Relaxed surfaces of BeZnGe2As4 (I-4)

Miller indices refer to the conventional cell with roughly a = 5.5 Å, c = 11.0 Å. A slab's termination, or an adsorbate's site, needn't be the most stable one. Unless it was free, the lattice is the bulk crystal's, which may come from another functional.

A (211) slab (20 As, 5 Be, 10 Ge and 5 Zn atoms), relaxed in r2SCAN with the first 15 atoms held:
40
Lattice="6.7687 0 0 -0.0092 10.3433 0 0 0 25.7915" pbc="T T F"
As 2.358 2.165 10.874
Ge 3.375 8.126 11.194
As 1.071 8.796 11.581
Ge 2.25 4.431 11.797
As 6.747 5.28 12.141
Zn 1.125 0.737 12.4
As 5.592 1.484 12.592
Be 6.759 7.386 13.004
As 4.609 8.075 13.287
Ge 5.634 3.692 13.607
As 3.331 4.363 13.994
Ge 4.5 10.341 14.211
As 2.237 0.847 14.555
Zn 3.375 6.647 14.814
As 1.074 7.394 15.006
As 2.192 3.864 7.231
Ge 4.658 3.862 7.153
As 0.856 0.086 7.607
As 6.717 6.68 8.101
Zn 3.011 9.874 8.186
Be 1.825 5.666 8.541
Ge 1.128 2.288 8.746
As 5.557 2.838 9.18
Ge 0.1 8.752 9.301
Zn 5.755 5.234 9.849
As 4.64 9.717 9.837
As 3.368 5.914 10.175
Be 4.495 1.52 10.624
Be 2.319 2.938 15.481
As 0.148 3.604 15.763
Ge 1.124 9.537 16.107
As 5.524 10.302 16.463
Ge 0.152 5.915 16.606
Zn 5.2 2.361 16.909
As 4.687 6.707 16.977
Be 4.159 8.765 17.357
As 3.026 2.869 17.738
Ge 3.166 5.186 17.898
As 2.15 8.966 18.279
As 1.375 6.602 18.682

A (102) slab (24 As, 6 Be, 12 Ge and 6 Zn atoms), relaxed in r2SCAN with the first 16 atoms held:
48
Lattice="5.5303 0 0 0 15.6342 0 0 0 23.895" pbc="T T F"
As 1.31 0.012 10.879
Zn 2.765 1.952 10.971
As 1.458 3.997 10.959
Be 2.765 5.861 10.971
As 1.455 7.722 10.985
Ge 2.765 9.769 10.971
Ge 2.765 13.678 10.971
As 1.307 11.712 11.062
As 4.075 5.873 12.833
Ge 0 3.905 12.926
Zn 0 7.813 12.926
As 4.223 9.858 12.914
Be 0 11.722 12.926
As 4.22 13.583 12.94
Ge 0 15.63 12.926
As 4.072 1.938 13.016
As 1.372 11.606 6.749
As 1.174 7.99 6.822
As 1.246 3.849 6.868
As 1.175 15.586 6.989
Zn 2.377 5.988 7.388
Be 2.383 9.74 7.494
Ge 2.377 13.552 7.503
Ge 2.441 1.897 7.589
Ge 0.063 7.831 8.937
As 4.105 9.791 8.92
Zn 0.098 11.709 8.91
Ge 0.009 3.968 8.989
As 4.239 13.743 9.015
Be 5.519 15.603 9.017
As 4.297 1.854 9.059
As 4.078 5.895 9.093
As 1.378 11.742 14.747
As 1.493 0.107 14.877
Be 2.81 1.989 14.919
As 1.458 3.807 14.925
Ge 2.75 9.71 14.872
Ge 2.835 5.844 14.976
As 1.313 7.764 14.967
Zn 2.82 13.692 14.962
Ge 5.133 0.083 16.389
Be 5.168 7.799 16.388
Ge 5.197 11.687 16.383
Zn 5.098 3.905 16.462
As 3.82 1.886 17.021
As 4.047 5.997 17.029
As 4.022 9.685 16.976
As 4.114 13.664 17.159

A (116) slab (28 As, 7 Be, 14 Ge and 7 Zn atoms), relaxed in r2SCAN with the first 24 atoms held:
56
Lattice="7.8211 0 0 0 12.9674 0 0 0 24.4042" pbc="T T F"
Be 0 4.708 10.302
Ge 3.911 4.708 10.302
Zn 1.955 11.191 10.302
Ge 5.866 11.191 10.302
As 3.913 7.136 10.624
As 7.819 6.946 10.713
As 2.06 0.603 10.77
As 5.761 0.607 10.768
Ge 0 1.17 11.968
Be 3.911 1.17 11.968
Ge 1.955 7.653 11.968
Zn 5.866 7.653 11.968
As 0.002 3.598 12.29
As 3.908 3.408 12.379
As 1.85 10.036 12.434
As 5.971 10.033 12.436
Zn 1.955 4.116 13.634
Ge 5.866 4.116 13.634
Be 0 10.599 13.634
Ge 3.911 10.599 13.634
As 3.913 0.06 13.956
As 7.819 12.838 14.045
As 2.06 6.495 14.102
As 5.761 6.498 14.1
As 0.027 1.239 7.086
As 2.026 8.051 7.14
As 3.873 1.318 7.194
As 5.843 7.887 7.248
Ge 5.006 5.719 7.396
Ge 4.844 12.174 7.444
Zn 2.47 5.773 7.501
Be 7.18 12.217 7.557
Ge 1.876 1.632 8.539
Zn 5.963 1.764 8.533
Ge 0.071 8.189 8.545
Be 3.853 8.231 8.53
As 3.909 10.51 9.024
As 0.009 10.639 8.993
As 1.843 4.065 9.097
As 5.97 4.195 9.075
Be 3.876 6.927 15.305
Ge 2.024 0.389 15.377
Zn 5.832 0.51 15.365
Ge 0.036 7.014 15.36
As 3.842 9.154 15.682
As 7.791 9.528 15.701
As 1.802 2.794 15.769
As 5.949 2.998 15.865
Be 0.087 3.941 16.531
Ge 3.754 3.905 16.539
Ge 5.691 10.325 16.589
Zn 2.01 10.361 16.675
As 3.158 6.012 17.376
As 0.649 5.867 17.455
As 5.13 12.394 17.568
As 2.647 12.454 17.62

A (121) slab (20 As, 5 Be, 10 Ge and 5 Zn atoms), relaxed in r2SCAN with the first 14 atoms held:
40
Lattice="6.7687 0 0 0.0092 10.3433 0 0 0 25.5973" pbc="T T F"
Zn 1.134 9.606 10.783
As 2.151 3.647 11.107
Be 6.769 2.957 11.387
As 1.179 7.401 11.797
Ge 5.644 6.651 11.99
As 0.013 0.849 12.245
Ge 4.509 0.002 12.593
As 5.686 4.364 12.811
Zn 3.384 3.696 13.197
As 4.41 8.08 13.521
Be 2.259 7.39 13.8
As 3.429 1.491 14.211
Ge 1.125 0.741 14.404
As 2.272 5.282 14.659
As 3.219 9.592 7.101
As 2.451 1.616 7.327
Ge 6.635 1.443 7.448
As 1.379 5.928 7.886
Ge 1.369 8.351 7.86
Zn 5.985 5.238 8.758
As 6.452 9.677 8.758
Be 4.37 8.969 9.046
As 5.779 2.927 9.365
Ge 3.425 2.221 9.516
As 4.481 6.816 9.815
Ge 2.246 5.886 10.172
As 3.405 0.004 10.492
Ge 0.012 4.44 14.957
As 1.106 8.804 15.253
Zn 5.489 8.269 15.701
As 6.544 2.157 15.908
Be 4.351 1.453 16.288
As 5.597 5.918 16.511
Ge 3.33 5.024 16.895
Ge 2.7 8.674 17.068
Zn 1.579 2.377 17.368
As 4.632 9.857 17.472
Be 0.465 6.263 17.791
As 3.71 2.9 18.006
As 2.422 6.716 18.499

A (110) slab (12 As, 3 Be, 6 Ge and 3 Zn atoms), relaxed in r2SCAN with the first 8 atoms held:
24
Lattice="6.7687 0 0 -2.2501 6.3837 0 0 0 23.8233" pbc="T T F"
As 3.34 2.424 10.881
Zn 3.384 0 10.985
Ge -1.125 3.192 10.985
As -1.167 5.62 11.09
Be 0 0 12.941
As -0.013 2.276 12.943
Ge 2.259 3.192 12.941
As 2.368 5.639 12.939
As 3.15 2.525 6.898
As -1.251 5.725 6.913
Ge 3.116 0.293 7.513
Zn 5.294 3.374 7.502
Ge 6.763 0.001 9.029
As 0.125 2.443 9.026
Be 2.292 3.132 8.969
As 2.26 5.426 8.99
As -1.165 5.538 14.782
Ge 1.11 6.382 14.915
As 3.358 2.432 14.985
Zn -1.051 3.087 15.037
Ge 6.518 0.312 16.42
Be 1.921 3.35 16.395
As 2.154 5.575 16.967
As 0.029 2.49 17.226

A (323) slab (32 As, 8 Be, 16 Ge and 8 Zn atoms), relaxed in r2SCAN with the first 24 atoms held:
64
Lattice="10.3433 0 0 -4.4234 11.5372 0 0 0 25.0522" pbc="T T F"
As 2.169 5.38 10.476
Be 1.478 3.218 10.648
As -1.542 6.78 10.899
Ge 8.129 4.447 11.002
As 5.286 7.97 11.218
Ge 4.435 5.677 11.356
As 1.491 9.196 11.417
Zn 0.742 6.907 11.71
As -2.261 10.298 11.892
Be -2.951 8.136 12.064
As 8.796 0.162 12.315
Ge 3.699 9.366 12.418
As 5.28 1.351 12.634
As 1.485 2.577 12.833
Ge 0.006 10.595 12.772
Zn 0.736 0.288 13.126
As 8.077 3.679 13.308
Be 7.386 1.517 13.48
As 4.366 5.08 13.731
Ge 3.693 2.747 13.834
As 0.851 6.27 14.05
Ge 0 3.976 14.188
As 7.399 7.496 14.249
Zn 6.65 5.206 14.542
As 3.969 4.77 6.895
As 0.191 6.261 6.974
As 6.875 7.094 7.276
Ge 4.041 2.378 7.443
Zn -0.436 4.273 7.968
Be 5.776 5.412 8.084
Ge 2.367 6.118 8.16
As -0.559 9.697 8.209
As 6.065 10.934 8.426
Ge -1.418 7.427 8.501
As 3.091 8.391 8.547
Zn 5.506 8.544 8.653
As 6.611 0.401 9.132
Be 1.492 9.807 9.2
As 2.843 1.863 9.493
Ge -2.115 11.003 9.546
Ge 8.904 0.568 9.852
As -0.653 2.937 9.866
As 5.935 4.283 10.008
Zn 5.183 1.968 10.267
As 3.714 8.515 14.768
Be 2.957 6.374 14.979
As -0.062 9.973 15.175
Ge -0.8 7.625 15.308
Zn 2.311 10.28 15.549
As -3.717 11.274 15.539
Ge 6.029 8.908 15.62
As 7.443 0.988 15.692
Be -1.567 11.488 15.808
As 3.65 1.985 16.158
As -0.062 3.462 16.57
Zn 2.331 3.882 16.89
As 6.665 4.238 16.905
Ge 9.53 1.076 17.031
Be -1.645 4.953 17.122
As 2.922 6.164 17.291
Ge 5.847 1.929 17.351
Ge 5.255 6.024 17.411
As -1.379 7.106 17.632
As 6.62 7.972 17.861

A (114) slab (20 As, 5 Be, 10 Ge and 5 Zn atoms), relaxed in r2SCAN with the first 16 atoms held:
40
Lattice="7.8211 0 0 3.9105 9.5756 0 0 0 24.108" pbc="T T F"
As 3.913 8.822 10.248
Ge 3.911 6.375 10.354
Be 7.821 6.375 10.354
As 7.819 8.651 10.369
As 2.06 2.415 11.529
As 5.761 2.418 11.527
Zn 5.866 9.566 11.482
Ge 9.776 9.566 11.482
As 7.823 5.628 12.505
Be 3.911 3.181 12.611
Ge 7.821 3.181 12.611
As 3.908 5.457 12.626
Ge 5.866 6.372 13.739
Zn 9.776 6.372 13.739
As 5.761 8.8 13.783
As 9.881 8.796 13.785
As 9.835 9.236 6.665
As 5.892 9.106 6.811
Ge 5.037 7.01 7.35
Zn 10.359 7.057 7.409
As 3.856 2.476 7.825
Be 11.684 9.493 8.044
Ge 4.01 0.053 8.097
As 7.721 2.079 8.559
Zn 5.71 3.287 9.132
Ge 1.986 3.149 9.158
As 9.65 5.609 9.237
As 5.982 5.727 9.217
As 3.757 2.414 14.748
Be 7.75 0.001 14.865
As 7.844 2.274 14.908
Ge 7.867 9.551 14.885
Zn 5.8 3.329 15.564
As 9.599 5.338 16.048
As 5.917 5.711 16.142
Ge 1.944 2.85 16.39
Ge 3.66 6.672 16.571
Be 7.951 6.693 16.58
As 10.955 8.908 17.045
As 8.455 8.767 17.147

A (103) slab (32 As, 8 Be, 16 Ge and 8 Zn atoms), relaxed in r2SCAN with the first 22 atoms held:
64
Lattice="10.3433 0 0 2.957 10.6581 0 0 0 26.2021" pbc="T T F"
As 6.69 2.524 11.097
As 8.168 7.853 11.097
Zn 8.117 0.618 11.568
Zn 9.595 5.947 11.568
As 10.401 1.34 11.958
As 11.879 6.669 11.958
Be 2.945 4.922 12.335
Be 4.423 10.251 12.335
As 3.573 0.368 12.713
As 5.051 5.697 12.713
Ge 6.638 3.898 13.101
Ge 8.117 9.227 13.101
As 8.846 4.798 13.571
As 10.324 10.127 13.571
Ge 10.331 2.873 13.867
Ge 11.81 8.202 13.867
As 2.255 3.754 14.162
As 3.733 9.083 14.162
Zn 3.681 1.848 14.634
Zn 5.16 7.177 14.634
As 5.965 2.571 15.023
As 7.444 7.9 15.023
As 7.418 2.5 7.263
As 8.144 7.191 7.643
Ge 5.053 2.37 7.669
As 2.114 6.623 7.841
As 0.647 1.393 7.857
Ge 8.703 0.707 8.173
Ge 10.122 5.982 8.259
Zn 3.796 4.808 8.446
As 6.325 5.692 8.732
As 4.51 0.228 8.79
Zn 5.083 10.417 8.793
Be 8.687 8.935 9.211
Be 7.348 3.726 9.283
As 10.851 9.652 9.611
As 9.461 4.3 9.763
Ge 0.814 2.608 10.015
Ge 2.223 7.905 9.971
As 3.021 3.599 10.463
As 4.425 8.847 10.47
Ge 4.434 1.623 10.839
Ge 5.945 6.934 10.804
Be 7.404 0.823 15.412
Be 8.807 6.185 15.403
As 9.498 1.611 15.807
As 10.923 6.92 15.795
Ge 2.051 5.016 16.264
Ge 3.716 10.39 16.28
As 4.266 5.963 16.528
As 3.014 0.591 16.64
Ge 5.87 4.212 16.881
Ge 7.473 9.299 17.013
As 9.746 10.287 17.312
As 7.949 5.404 17.353
Zn 11.56 8.617 17.428
Zn 9.535 3.289 17.701
Be 4.782 7.562 17.914
Be 3.094 2.337 17.986
As 1.489 3.884 18.305
As 3.319 9.221 18.344
Ge 7.133 1.771 18.41
As 6.952 7.444 18.592
As 5.092 2.991 18.831

A (112) slab (16 As, 4 Be, 8 Ge and 4 Zn atoms), relaxed in r2SCAN with the first 16 atoms held:
32
Lattice="6.7687 0 0 0 7.8211 0 0 0 24.4313" pbc="T T F"
As 2.272 3.908 10.162
As 2.151 0.002 10.333
As 5.686 1.85 10.314
As 5.688 5.971 10.31
Be 0 0 11.078
Zn 3.384 1.955 11.078
Ge 0 3.911 11.078
Ge 3.384 5.866 11.078
As 0.013 7.819 13.354
As 3.429 2.06 13.502
As 6.66 3.913 13.525
As 3.426 5.761 13.505
Ge 4.509 0 14.269
Ge 1.125 1.955 14.269
Be 4.509 3.911 14.269
Zn 1.125 5.866 14.269
As 4.57 0.087 6.809
As 1.224 1.992 6.897
As 4.492 3.936 7.421
As 1.295 5.738 7.496
Be 2.339 3.763 7.809
Zn 5.701 6 7.794
Ge 2.382 0.059 7.865
Ge 5.757 1.942 7.86
As 4.448 4.028 16.53
As 1.208 1.896 16.716
As 1.09 5.864 16.738
As 4.416 7.746 16.713
Be 2.212 7.732 16.911
Zn 5.598 1.999 16.952
Ge 2.299 3.918 17.746
Ge 5.604 5.832 17.764

A (112) slab (16 As, 4 Be, 8 Ge and 4 Zn atoms), relaxed in r2SCAN with the first 16 atoms held:
32
Lattice="6.7687 0 0 0 7.8211 0 0 0 24.4313" pbc="T T F"
As 2.272 3.908 10.162
As 2.151 0.002 10.333
As 5.686 1.85 10.314
As 5.688 5.971 10.31
Be 0 0 11.078
Zn 3.384 1.955 11.078
Ge 0 3.911 11.078
Ge 3.384 5.866 11.078
As 0.013 7.819 13.354
As 3.429 2.06 13.502
As 6.66 3.913 13.525
As 3.426 5.761 13.505
Ge 4.509 0 14.269
Ge 1.125 1.955 14.269
Be 4.509 3.911 14.269
Zn 1.125 5.866 14.269
As 1.326 1.298 6.771
As 4.757 3.405 6.832
As 4.773 7.362 7.048
Be 2.638 3.081 7.214
Ge 5.889 1.561 7.836
As 1.574 4.937 7.923
Zn 5.805 5.274 7.922
Ge 2.519 7.349 7.973
As 4.499 4.088 16.535
As 1.199 1.901 16.726
As 4.43 7.772 16.715
As 1.062 5.908 16.752
Be 2.231 7.757 16.922
Zn 5.583 2.032 16.958
Ge 2.304 3.958 17.596
Ge 5.591 5.882 17.86

A (121) slab (20 As, 5 Be, 10 Ge and 5 Zn atoms), relaxed in r2SCAN with the first 15 atoms held:
40
Lattice="6.7687 0 0 0.0092 10.3433 0 0 0 25.7524" pbc="T T F"
As 4.41 5.123 10.659
Be 2.259 4.433 10.938
As 3.438 8.878 11.349
Ge 1.134 8.128 11.542
As 2.272 2.325 11.797
Ge 6.769 1.478 12.145
As 1.176 5.84 12.363
Zn 5.644 5.173 12.749
As 6.67 9.557 13.072
Be 4.519 8.867 13.352
As 5.688 2.968 13.762
Ge 3.384 2.218 13.955
As 4.531 6.759 14.211
Ge 2.259 5.912 14.559
As 3.435 10.274 14.776
As 4.285 4.256 7.03
As 3.791 6.721 7.302
As 2.29 0.598 7.878
Ge 2.399 2.932 7.88
Zn 1.573 6.734 8.221
Be 0.382 0.183 8.908
As 1.026 4.509 8.974
Ge 5.538 3.696 9.123
As 0.074 8.292 9.313
Ge 4.513 7.315 9.637
As 5.621 1.396 9.923
Zn 3.269 0.713 10.23
Zn 1.131 9.69 15.183
As 2.119 3.653 15.516
Be 6.684 2.99 15.818
As 1.044 7.397 16.054
Ge 5.528 6.513 16.472
As 0.005 0.864 16.677
Ge 4.478 0.062 17.007
Zn 3.725 3.372 17.357
Be 2.674 7.664 17.381
As 5.884 4.354 17.456
As 4.606 8.155 18.091
As 3.348 1.378 18.731
Ge 0.932 1.589 18.831

A (101) slab (24 As, 6 Be, 12 Ge and 6 Zn atoms), relaxed in r2SCAN with the first 22 atoms held:
48
Lattice="6.7687 0 0 -2.2501 10.0956 0 0 0 28.7764" pbc="T T F"
As 3.426 2.928 11.257
As -1.083 7.976 11.257
Zn 1.125 2.526 11.915
Zn 3.384 7.574 11.915
As 0.013 4.618 12.441
As 2.272 9.666 12.441
Ge 4.509 4.041 13.152
Ge 0 9.089 13.152
As 1.169 1.074 13.86
As 3.429 6.122 13.86
Ge 5.634 0.508 14.388
Ge 1.125 5.555 14.388
As 4.401 2.495 15.049
As -0.108 7.543 15.049
Be 2.25 2.022 15.625
Be 4.509 7.07 15.625
As 1.167 3.939 16.203
As 3.426 8.987 16.203
Zn 5.634 3.537 16.861
Zn 1.125 8.585 16.861
As 2.263 0.582 17.387
As 4.522 5.629 17.387
As 2.165 3.908 7.392
Zn 3.159 1.825 7.728
As 4.926 7.652 7.726
Ge -0.205 3.134 7.887
Ge 2.337 7.741 8.018
As 5.515 5.442 8.938
As 1.369 9.971 8.94
Ge -1.041 9.457 9.352
Ge 3.272 4.617 9.479
As -0.046 1.492 9.95
As 2.046 6.554 10.17
Be 4.608 1.024 10.676
Be -0.055 6.096 10.734
Ge 0.002 0.006 18.059
Ge 2.279 5.021 18.127
As 5.678 2.049 18.805
As 1.098 7.074 18.834
Ge 3.342 1.535 19.405
Ge -1.203 6.389 19.412
As 4.325 8.481 19.944
Be -0.013 3.432 20.15
As 2.335 3.655 20.162
Be 2.098 8.464 20.223
As 5.34 4.771 21.14
Zn -0.703 9.48 21.116
As 3.686 0.135 21.403

A (113) slab (32 As, 8 Be, 16 Ge and 8 Zn atoms), relaxed in r2SCAN with the first 25 atoms held:
64
Lattice="7.8211 0 0 3.9105 16.1159 0 0 0 24.2904" pbc="T T F"
As 3.913 9.984 10.17
As 7.819 9.832 10.314
Ge 3.911 7.576 10.617
Be 7.821 7.576 10.617
As 5.971 13.3 10.995
As 9.671 13.303 10.992
Zn 5.866 10.893 11.288
Ge 9.776 10.893 11.288
As 7.823 0.503 11.51
As 3.908 0.35 11.654
Ge 3.911 14.21 11.958
Be 7.821 14.21 11.958
As 2.06 3.819 12.335
As 5.761 3.822 12.332
Zn 1.955 1.412 12.628
Ge 5.866 1.412 12.628
As 7.823 7.138 12.851
As 3.908 6.985 12.995
Be 3.911 4.729 13.299
Ge 7.821 4.729 13.299
As 5.761 10.456 13.673
As 9.881 10.453 13.676
Zn 1.955 8.046 13.969
Ge 5.866 8.046 13.969
As 7.823 13.772 14.192
As 9.852 9.911 6.579
As 5.912 9.794 6.723
As 7.787 12.878 7.372
Ge 5.052 7.795 7.555
Zn 2.543 7.852 7.617
Be 3.899 10.358 7.896
Ge 7.935 10.51 7.942
As 1.948 0.094 8.083
As 3.9 12.563 8.096
Zn 9.691 13.798 8.538
As 3.857 3.361 8.644
Ge 5.934 13.829 8.588
As 6.061 0.051 8.68
Be 8.014 1.02 9.211
As 7.78 3.197 9.171
Ge 3.898 1.008 9.263
As 1.843 6.661 9.625
As 5.973 6.761 9.584
Zn 5.739 4.312 9.845
Ge 1.979 4.215 9.899
As 4.048 13.595 14.355
Be 3.862 11.354 14.642
Ge 7.872 11.368 14.659
Zn 9.872 14.757 14.873
As 1.944 0.858 15.042
As 5.934 1.019 15.048
Be 7.895 1.975 15.44
As 3.77 4.216 15.503
Ge 5.933 14.566 15.623
As 7.863 4.18 15.701
Ge 3.896 1.864 16.234
Zn 5.779 5.284 16.178
As 1.787 7.358 16.4
As 5.928 7.724 16.442
Ge 3.673 8.748 16.724
Be 7.958 8.77 16.739
As 3.145 11.026 16.895
As 8.464 10.902 17.009
Ge 1.994 4.946 17.055
